Relaxed surfaces of NbCaO3 (P-1)

Miller indices refer to the conventional cell with roughly a = 6.0 Å, b = 6.3 Å, c = 6.0 Å, alpha = 52.5°, beta = 53.0°, gamma = 52.6°. A slab's termination, or an adsorbate's site, needn't be the most stable one. Unless it was free, the lattice is the bulk crystal's, which may come from another functional.

A (111) slab (6 Ca, 6 Nb and 18 O atoms), relaxed in r2SCAN:
30
Lattice="5.2759 0 0 2.54 4.7185 0 0 0 29.9259" pbc="T T F"
Ca 5.59 0.936 7.791
O 4.573 2.748 8.332
O 2.309 0.964 8.629
O 7.243 3.848 8.586
Nb 5.397 4.095 9.603
Nb 3.096 2.708 9.789
O 3.655 1.134 10.811
O 6.481 3.008 10.887
O 3.912 4.111 11.052
Ca 5.64 1.199 11.947
Ca 5.569 4.331 12.743
O 2.016 1.417 13.62
O 4.741 2.504 13.787
O 7.573 4.422 13.856
Nb 2.86 2.836 14.805
Nb 5.845 1.461 15.121
O 3.964 1.793 16.139
O 3.671 4.593 16.07
O 6.689 2.88 16.306
Ca 5.676 4.685 17.183
Ca 3.065 3.098 17.979
O 4.792 0.186 18.874
O 2.223 1.289 19.039
O 5.05 3.163 19.115
Nb 5.609 1.59 20.137
Nb 3.308 0.202 20.323
O 1.461 0.449 21.34
O 6.395 3.333 21.297
O 4.131 1.549 21.594
Ca 3.114 3.361 22.135

A (011) slab (6 Ca, 6 Nb and 18 O atoms), relaxed in r2SCAN:
30
Lattice="5.3587 0 0 0.2296 6.0482 0 0 0 25.6118" pbc="T T F"
O 0.911 2.923 7.508
O 2.067 5.769 7.615
Ca 2.842 1.737 7.809
Nb 0.58 4.611 8.241
O 4.455 0.099 8.591
O 3.938 3.596 8.872
Nb 2.865 5.104 9.412
Ca 0.141 1.859 9.652
O 2.205 0.974 10.026
O 1.15 4.116 10.078
O 3.442 5.151 11.5
O 4.44 2.032 11.62
Ca 5.395 4.136 11.998
Nb 2.784 0.971 12.117
O 1.647 2.402 12.745
O 1.083 5.971 12.867
Nb 5.075 1.353 13.495
Ca 2.694 4.237 13.614
O 3.419 0.292 13.992
O 4.647 3.221 14.112
O 1.581 4.257 15.534
O 0.295 1.351 15.586
Ca 2.36 0.465 15.96
Nb 5.224 3.269 16.2
O 4.151 4.777 16.74
O 3.405 2.225 17.021
Nb 2.15 3.761 17.371
Ca 5.018 0.587 17.803
O 0.663 2.603 17.996
O 1.819 5.449 18.103

A (010) slab (6 Ca, 6 Nb and 18 O atoms), relaxed in r2SCAN:
30
Lattice="5.2759 0 0 2.5024 5.3797 0 0 0 28.1241" pbc="T T F"
O 5.754 4.533 7.512
Ca 2.451 3.33 7.884
O 4.018 1.779 8.551
Nb 2.755 0.195 8.919
O 1.518 1.816 9.338
O 3.329 4.698 9.385
Nb 5.021 0.916 10.064
O 6.099 4.811 10.559
Ca 2.444 3.194 11.054
O 4.449 2.16 11.438
O 0.608 0.066 12.077
Ca 5.054 4.329 12.477
O 1.47 2.777 13.05
Nb 5.3 1.309 13.426
O 3.429 0.397 13.975
O 4.191 2.845 14.149
Nb 2.32 1.934 14.698
O 0.875 0.466 15.074
Ca 5.069 4.293 15.648
O 1.736 3.176 16.047
O 3.171 1.082 16.686
Ca 5.176 0.049 17.07
O 4.023 3.811 17.565
Nb 2.599 2.326 18.06
O 6.794 3.924 18.739
O 0.826 1.426 18.787
Nb 4.865 3.047 19.205
O 3.602 1.464 19.573
Ca 7.672 5.292 20.24
O 4.368 4.089 20.612

A (001) slab (6 Ca, 6 Nb and 18 O atoms), relaxed in r2SCAN:
30
Lattice="5.4543 0 0 -2.4572 5.5313 0 0 0 27.4906" pbc="T T F"
O 1.067 3.548 7.97
O -1.759 5.311 8.012
Nb 0.018 5.031 8.425
O 3.345 1.241 8.968
Ca 0.068 1.746 8.956
Ca 2.776 3.467 9.571
O -0.518 4.083 10.084
O 1.39 1.728 10.788
Nb 2.803 0.277 10.904
O 2.106 5.042 11.148
O 3.942 1.928 11.804
Nb 0.139 1.224 12.442
O -0.824 5.377 12.566
Ca 2.936 3.628 12.929
O 0.868 2.805 13.476
O 4.748 0.134 14.014
Ca 0.223 4.843 14.562
O 3.983 3.094 14.925
Nb 0.023 1.716 15.049
O 1.674 1.011 15.686
O 1.052 3.428 16.342
Nb 2.813 2.663 16.587
O 4.226 1.211 16.703
O -1.777 4.388 17.406
Ca 0.383 5.004 17.919
Ca 0.094 1.193 18.534
O 2.271 1.699 18.523
Nb 3.141 3.44 19.065
O -0.536 3.16 19.478
O 2.092 4.923 19.521
